Relaxed surfaces of Sc3S2P (Immm)

Miller indices refer to the conventional cell with roughly a = 3.7 Å, b = 5.2 Å, c = 11.1 Å. A slab's termination, or an adsorbate's site, needn't be the most stable one. Unless it was free, the lattice is the bulk crystal's, which may come from another functional.

A (103) slab (5 P, 10 S and 15 Sc atoms), relaxed in r2SCAN:
30
Lattice="5.2337 0 0 -2.6169 7.8871 0 0 0 25.5223" pbc="T T F"
P 0 2.663 7.334
S 2.617 5.294 7.432
S 0 7.88 7.395
Sc 0 0.079 7.66
Sc 2.617 2.648 7.655
Sc 0 5.221 7.676
Sc 0 2.61 10.04
Sc 2.617 0.032 10.086
Sc 2.617 5.333 10.146
P 0 0.031 10.151
S 2.617 2.672 10.173
S 0 5.266 10.166
S 0 2.656 12.746
Sc 2.617 7.881 12.706
S 2.617 0.046 12.776
Sc 2.617 2.708 12.816
Sc 0 5.295 12.761
P 2.617 5.295 12.761
S 0 0.031 15.349
Sc 0 2.67 15.436
P 2.617 2.671 15.371
S 0 5.323 15.357
Sc 2.617 5.256 15.377
Sc 2.617 0.092 15.482
Sc 0 5.368 17.846
Sc 0 0.054 17.867
Sc 2.617 2.624 17.863
S 0 2.71 18.127
S 2.617 5.295 18.091
P 2.617 0.039 18.188

A (010) slab (5 P, 10 S and 15 Sc atoms), relaxed in r2SCAN:
30
Lattice="3.7116 0 0 0 11.1735 0 0 0 25.3675" pbc="T T F"
S 1.856 1.853 7.317
P 1.856 5.587 7.326
S 1.856 9.32 7.317
Sc 0 0 7.62
Sc 0 3.793 7.587
Sc 0 7.381 7.587
Sc 1.856 1.795 10.018
Sc 1.856 5.587 10.039
Sc 1.856 9.379 10.018
P 0 0 10.103
S 0 3.71 10.088
S 0 7.463 10.088
Sc 0 0 12.684
S 1.856 1.882 12.684
Sc 0 3.791 12.684
P 1.856 5.587 12.684
Sc 0 7.382 12.684
S 1.856 9.292 12.684
P 0 0 15.265
Sc 1.856 1.795 15.35
S 0 3.71 15.279
Sc 1.856 5.587 15.329
S 0 7.463 15.279
Sc 1.856 9.379 15.35
Sc 0 0 17.748
Sc 0 3.793 17.78
Sc 0 7.381 17.78
P 1.856 5.587 18.041
S 1.856 1.853 18.05
S 1.856 9.32 18.05

A (105) slab (6 P, 12 S and 18 Sc atoms), relaxed in r2SCAN:
36
Lattice="5.2337 0 0 -2.6169 10.831 0 0 0 25.7775" pbc="T T F"
S 0 6.534 7.347
Sc 2.617 6.691 7.63
P 2.617 9.115 7.995
Sc 0 8.974 8.288
S 2.617 0.725 8.695
Sc 0 0.621 8.951
S 0 3.199 9.301
Sc 2.617 3.176 9.563
Sc 0 5.77 9.88
P 2.617 5.752 9.956
Sc 2.617 8.284 10.587
S 0 8.306 10.721
S 0 0.008 11.341
Sc 2.617 0.066 11.341
Sc 0 2.608 11.953
P 2.617 2.588 11.961
Sc 2.617 5.141 12.46
S 0 5.153 12.553
S 2.617 7.665 13.225
Sc 0 7.678 13.318
P 0 10.23 13.816
Sc 2.617 10.211 13.825
Sc 2.617 1.921 14.436
S 0 1.98 14.437
S 2.617 4.513 15.057
Sc 0 4.535 15.19
P 0 7.066 15.822
Sc 2.617 7.048 15.897
Sc 0 9.643 16.214
S 2.617 9.62 16.476
Sc 0 1.366 16.826
S 2.617 1.262 17.083
Sc 2.617 3.845 17.49
P 0 3.703 17.783
Sc 0 6.128 18.147
S 2.617 6.285 18.43
